Relaxed structures from a DFT study of these cases:
- the Ti-Ti pair (Ti on Al's site) in CuAl2 (I4/mcm); θ phase structure, 96-site supercell
- Ti on Al's site in CuAl2 (I4/mcm); θ phase structure, 96-site supercell

They can include metastable forms, forms that only their symmetry keeps from distorting, and reference structures, such as a clean host or a free molecule. Many lattices were held, and may come from another functional. Learned potentials proposed many of the starting structures, and made any amorphous part.

A supercell with Ti in place of Al and Ti in place of Al (62 Al, 32 Cu and 2 Ti atoms), relaxed in r2SCAN:
96
Lattice="0 -11.9845 0 11.9845 0 0 -5.9923 -5.9923 9.5887" pbc="T T T"
Al 3.947 -11.033 0.009
Al 9.937 -11.028 0.002
Al 7.952 -7.029 -0.001
Ti 9.88 -5.101 0.016
Al 3.952 -5.044 0.002
Al 0.88 -4.017 0.009
Al 10.964 -2.116 0.009
Cu -0.009 -11.986 1.195
Cu 5.971 -11.963 1.199
Cu 3.017 -9.01 1.199
Cu 8.998 -8.987 1.203
Cu 0.085 -6.078 1.199
Cu 5.994 -5.983 1.203
Cu 2.995 -3.005 1.195
Cu 8.903 -2.911 1.199
Al 3.953 -12.937 2.401
Al 9.934 -12.939 2.416
Al 2.044 -11.028 2.401
Al 8.033 -11.013 2.403
Al -0.949 -9.945 2.395
Al 5.041 -9.939 2.389
Al 0.994 -8.065 2.409
Al 6.926 -8.055 2.418
Al 3.968 -6.948 2.403
Al 10.009 -6.872 2.388
Al 2.042 -5.047 2.416
Al 8.109 -4.972 2.388
Ti -0.892 -3.888 2.381
Al 5.036 -3.945 2.395
Al 1.037 -1.959 2.398
Al 6.915 -2.003 2.409
Cu 0.013 -11.97 3.607
Cu 5.998 -11.963 3.583
Cu 3.017 -8.983 3.583
Cu 9.018 -8.939 3.586
Cu 0.046 -6.035 3.628
Cu 6.042 -5.963 3.586
Cu 3.011 -2.983 3.607
Cu 8.946 -2.95 3.628
Al -0.969 -14.048 4.788
Al 5.044 -14.013 4.797
Al 2.084 -12.896 4.814
Al 8.035 -12.919 4.804
Al -2.025 -11.009 4.79
Al 3.978 -11.003 4.771
Al 0.968 -9.937 4.797
Al 6.955 -9.93 4.792
Al -0.927 -8.049 4.82
Al 5.051 -8.025 4.792
Al 2.062 -6.946 4.804
Al 8.063 -6.918 4.808
Al -1.999 -4.995 4.784
Al 3.972 -5.021 4.79
Al 0.933 -3.965 4.788
Al 6.932 -3.923 4.82
Cu -3.01 -14.978 6.019
Cu 2.984 -14.969 5.993
Cu 0.012 -11.996 5.993
Cu 6.006 -11.988 5.967
Cu -3.002 -8.983 5.993
Cu 2.993 -8.974 5.967
Cu 0.003 -6.006 6.019
Cu 5.998 -5.998 5.993
Al -0.982 -15.963 7.215
Al 5.021 -15.956 7.196
Al 0.912 -14.069 7.171
Al 6.946 -14.046 7.181
Al -2.048 -12.952 7.189
Al 3.965 -12.917 7.197
Al -3.935 -11.058 7.166
Al 2.063 -11.016 7.197
Al -0.976 -9.96 7.196
Al 4.995 -9.985 7.202
Al 6.918 -8.063 7.178
Al 0.934 -8.035 7.181
Al -2.055 -6.956 7.194
Al 3.923 -6.932 7.166
Al -3.959 -5.051 7.194
Al 2.028 -5.044 7.189
Cu -3.002 -15.002 8.403
Cu 2.983 -14.995 8.378
Cu -0.014 -11.998 8.378
Cu 6.035 -12.03 8.358
Cu -3.046 -9.018 8.4
Cu 2.95 -8.946 8.358
Cu -0.021 -5.998 8.403
Cu 5.963 -6.042 8.4
Al -5.037 -15.952 9.583
Al 0.952 -15.937 9.585
Al -0.957 -14.028 9.585
Al 5.047 -14.027 9.57
Al -3.919 -12.978 9.577
Al 0.954 -9.934 9.57
Al -0.972 -8.033 9.583
Al -3.93 -6.926 9.568
Al 2.003 -6.915 9.577

A supercell with Ti in place of Al and Ti in place of Al (62 Al, 32 Cu and 2 Ti atoms), relaxed in r2SCAN:
96
Lattice="0 -11.9845 0 11.9845 0 0 -5.9923 -5.9923 9.5887" pbc="T T T"
Al 9.955 -11.065 0
Al 3.954 -11.027 0
Al 0.928 -9.916 0
Al 6.988 -9.908 0
Al 5.073 -7.993 0
Al 10.972 -7.976 0
Al 2.076 -6.959 0
Ti 8.027 -6.954 0
Al 3.916 -5.025 0
Ti 9.95 -5.03 0
Al 0.92 -3.992 0
Al 7.005 -4.008 0
Al 5.064 -2.068 0
Al 10.989 -2.076 0
Al 2.038 -0.958 0
Al 8.021 -0.92 0
Cu 0.004 -12.01 1.195
Cu 5.988 -11.96 1.195
Cu 9.017 -9.055 1.22
Cu 3.021 -8.993 1.195
Cu 0.066 -6.021 1.22
Cu 5.926 -5.964 1.22
Cu 2.971 -2.992 1.195
Cu 8.96 -2.93 1.22
Al 9.934 -6.938 2.348
Al 8.043 -5.047 2.348
Al 3.958 -12.947 2.394
Al 9.938 -12.928 2.426
Al 2.034 -11.022 2.394
Al 8.039 -11.041 2.426
Al -0.948 -9.966 2.405
Al 5.051 -9.93 2.421
Al 0.977 -8.041 2.405
Al 6.949 -8.031 2.399
Al 3.939 -6.942 2.426
Al 2.053 -5.043 2.426
Al -0.957 -3.953 2.399
Al 5.015 -3.944 2.405
Al 0.941 -2.055 2.421
Al 6.94 -2.019 2.405
Cu 0.007 -11.982 3.596
Cu 5.985 -11.987 3.596
Cu 2.994 -8.995 3.596
Cu 9.006 -8.981 3.602
Cu -0.008 -6.01 3.602
Cu 6 -5.975 3.602
Cu 2.998 -2.989 3.596
Cu 8.971 -3.004 3.602
Al -0.949 -14.031 4.794
Al 5.046 -14.035 4.793
Al 2.037 -12.944 4.788
Al 8.032 -12.941 4.794
Al -2.04 -11.028 4.794
Al 3.955 -11.025 4.788
Al 0.946 -9.934 4.793
Al 6.942 -9.938 4.794
Al -0.946 -8.042 4.796
Al 5.043 -8.039 4.794
Al 8.029 -6.952 4.8
Al 2.04 -6.949 4.794
Al -2.037 -5.033 4.8
Al 3.952 -5.036 4.794
Al 0.949 -3.946 4.794
Al 6.938 -3.942 4.796
Cu -2.998 -14.988 5.993
Cu 3.014 -14.973 5.986
Cu 0.008 -11.967 5.986
Cu 5.985 -12.002 5.986
Cu -2.994 -8.981 5.993
Cu 2.979 -8.996 5.986
Cu -0.007 -5.994 5.993
Cu 5.999 -5.99 5.993
Al 5.044 -15.958 7.184
Al -0.941 -15.922 7.167
Al 0.957 -14.024 7.19
Al 6.97 -14.033 7.184
Al -2.053 -12.934 7.163
Al 3.941 -12.93 7.24
Al -3.939 -11.035 7.163
Al 2.051 -11.039 7.24
Al -0.977 -9.936 7.184
Al 5.035 -9.946 7.19
Al 0.948 -8.011 7.184
Al 6.933 -8.047 7.167
Al -2.034 -6.954 7.195
Al 3.946 -6.936 7.163
Al -3.958 -5.03 7.195
Al 2.047 -5.049 7.163
Cu -2.971 -14.985 8.393
Cu 3.025 -15.047 8.369
Cu -0.066 -11.956 8.369
Cu 6.058 -12.013 8.369
Cu -3.021 -8.984 8.393
Cu 2.967 -8.922 8.369
Cu -0.004 -5.967 8.393
Cu 5.997 -6.017 8.393

A supercell with Ti in place of Al and Ti in place of Al (62 Al, 32 Cu and 2 Ti atoms), relaxed in r2SCAN:
96
Lattice="0 -11.9845 0 11.9845 0 0 -5.9923 -5.9923 9.5887" pbc="T T T"
Al 3.932 -11.045 0
Al 9.959 -11.024 0
Al 1.084 -10.147 0
Al 6.92 -9.953 0
Ti 11.223 -8.205 0
Al 5.041 -8.04 0
Al 8.016 -7.071 0
Al 2.055 -6.956 0
Al 3.953 -5.052 0
Ti 9.877 -5.118 0
Al 0.922 -3.979 0
Al 6.966 -3.956 0
Al 5.026 -2.054 0
Al 10.975 -2.113 0
Al 2.036 -0.976 0
Al 8.014 -0.909 0
Cu -0.016 -12.062 1.209
Cu 5.959 -11.99 1.191
Cu 3.003 -9.005 1.197
Cu 8.963 -9.04 1.21
Cu 0.067 -5.989 1.221
Cu 6.001 -6.003 1.2
Cu 2.983 -3.008 1.197
Cu 8.943 -2.943 1.217
Al 10.001 -6.955 2.309
Al 3.947 -12.945 2.399
Al 9.925 -12.921 2.419
Al 2.068 -11.069 2.432
Al 8.003 -11.018 2.407
Al -0.952 -9.929 2.382
Al 5.03 -9.945 2.392
Al 6.916 -8.065 2.412
Al 0.939 -8.025 2.407
Al 3.966 -6.948 2.395
Al 2.06 -5.028 2.429
Al 8.099 -5.041 2.389
Al -0.988 -3.966 2.384
Al 5.025 -3.958 2.395
Al 0.937 -2.071 2.437
Al 6.938 -2.016 2.417
Cu 0.002 -11.957 3.603
Cu 5.997 -11.971 3.576
Cu 2.978 -8.964 3.574
Cu 8.994 -8.962 3.591
Cu 0.014 -5.97 3.623
Cu 6.024 -5.963 3.587
Cu 2.997 -2.98 3.602
Cu 8.977 -2.976 3.621
Al -0.962 -14.003 4.804
Al 5.028 -13.989 4.79
Al 2.056 -12.919 4.805
Al 8.045 -12.906 4.793
Al -2.036 -11.007 4.794
Al 3.97 -11 4.777
Al 0.948 -9.911 4.792
Al 6.934 -9.913 4.786
Al -0.964 -7.997 4.799
Al 5.03 -8.011 4.785
Al 2.053 -6.914 4.796
Al 8.048 -6.927 4.783
Al -2.022 -5.007 4.812
Al 3.956 -5.014 4.795
Al 0.941 -3.921 4.803
Al 6.94 -3.918 4.796
Cu -3.015 -14.956 6.015
Cu 3.002 -14.954 5.997
Cu 0.032 -11.955 6.002
Cu 6.006 -11.963 5.966
Cu -2.996 -8.973 5.987
Cu 2.985 -8.968 5.968
Cu 0.005 -5.978 6.013
Cu 5.994 -5.965 5.986
Al -0.963 -15.938 7.197
Al 5.04 -15.921 7.207
Al 0.924 -14.057 7.177
Al 6.932 -14.017 7.181
Al -2.027 -12.94 7.194
Al -3.932 -11.02 7.16
Al 2.107 -11.033 7.2
Al -0.967 -9.95 7.194
Al 5.005 -9.959 7.204
Al 6.929 -8.064 7.152
Al 0.946 -8.008 7.172
Al -2.045 -6.953 7.19
Al 3.933 -6.929 7.17
Al -3.924 -5.077 7.156
Al 2.01 -5.026 7.181
Al 4.009 -12.948 7.279
Cu -2.989 -14.997 8.391
Cu 2.971 -15.032 8.379
Cu 0.009 -11.995 8.389
Cu 6.059 -11.981 8.368
Cu -3.009 -9 8.391
Cu 2.95 -8.935 8.372
Cu 5.977 -6.07 8.379
Cu -0.034 -5.998 8.398

A supercell with Ti in place of Al and Ti in place of Al (62 Al, 32 Cu and 2 Ti atoms), relaxed in r2SCAN:
96
Lattice="0 -11.9845 0 11.9845 0 0 -5.9923 -5.9923 9.5887" pbc="T T T"
Al 0.94 -9.956 0.005
Al 6.946 -9.944 0.004
Al 2.058 -6.931 0.012
Al 3.921 -5.013 0.005
Al 0.95 -4.031 0.033
Al 6.956 -3.935 0.005
Al 8.017 -0.922 -0.001
Cu 0 -12.032 1.199
Cu 5.992 -11.97 1.199
Cu 2.998 -9.021 1.192
Cu 8.986 -9.021 1.205
Cu 0 -6.06 1.199
Cu 5.992 -5.98 1.199
Cu 3.011 -2.953 1.18
Cu 8.973 -2.953 1.217
Al 3.967 -12.907 2.398
Al 9.943 -12.928 2.42
Al 2.032 -11.029 2.398
Al 8.033 -11.026 2.399
Al -0.94 -9.956 2.392
Al 5.038 -9.944 2.393
Al 6.918 -8.068 2.42
Al 0.976 -8.028 2.411
Al 4.09 -7.094 2.41
Al 9.927 -6.931 2.385
Ti 2.216 -5.181 2.403
Al 8.064 -5.013 2.392
Al -0.95 -4.031 2.364
Al 5.029 -3.935 2.392
Al 0.971 -2.123 2.409
Al 6.956 -2.021 2.415
Cu 0.024 -12.008 3.604
Cu 6.017 -11.974 3.582
Cu 2.995 -9.004 3.597
Cu 8.998 -8.979 3.578
Cu -0.015 -6.025 3.618
Cu 6.038 -5.974 3.59
Cu 9.01 -2.986 3.618
Cu 3.031 -2.939 3.61
Al -0.921 -14.052 4.819
Al 5.054 -13.998 4.796
Al 2.068 -12.911 4.818
Al 8.053 -12.926 4.804
Al -2.015 -11.013 4.791
Al 3.986 -10.999 4.792
Al 0.954 -9.936 4.789
Al 6.953 -9.939 4.782
Al 5.072 -8.067 4.823
Al -0.961 -8.031 4.804
Al 2.049 -6.895 4.79
Al 8.042 -6.944 4.793
Al -2.03 -5.025 4.822
Al 3.941 -5.005 4.784
Al 1 -3.984 4.754
Al 6.954 -3.928 4.798
Cu -2.994 -14.968 6.016
Cu 3.016 -14.941 6.012
Cu 0.014 -11.971 6.013
Cu 6.003 -11.981 5.969
Cu -2.998 -8.976 5.97
Cu 2.976 -8.949 5.974
Cu -0.011 -5.989 6.016
Cu 5.978 -5.979 5.973
Al -0.96 -15.932 7.203
Al 5.038 -15.929 7.197
Al 0.921 -14.06 7.163
Al 6.953 -14.023 7.182
Al -2.05 -12.936 7.192
Al 3.943 -12.887 7.196
Al -3.963 -11.018 7.164
Al 2.051 -10.997 7.202
Al 4.992 -9.976 7.232
Al -0.962 -9.92 7.188
Al 6.913 -8.06 7.167
Al 0.939 -8.006 7.19
Al -2.06 -6.933 7.182
Al 3.925 -6.918 7.168
Al -3.978 -5.02 7.194
Al 2.006 -5.007 7.194
Cu -3.005 -14.971 8.408
Cu 2.997 -14.997 8.389
Cu -0.046 -11.966 8.395
Cu 6.008 -12.017 8.367
Cu -3.018 -8.979 8.368
Cu 2.962 -8.931 8.376
Cu -0.025 -5.982 8.404
Cu 5.968 -6.016 8.382
Al -2.041 -17.018 9.587
Al 3.96 -17.021 9.587
Al -0.926 -14.06 9.566
Al 5.016 -14.021 9.575
Al 1.902 -13.086 9.576
Ti 3.777 -11.174 9.583
Al 5.022 -8.115 9.576
Al -0.964 -8.014 9.571
Al -3.95 -6.936 9.566
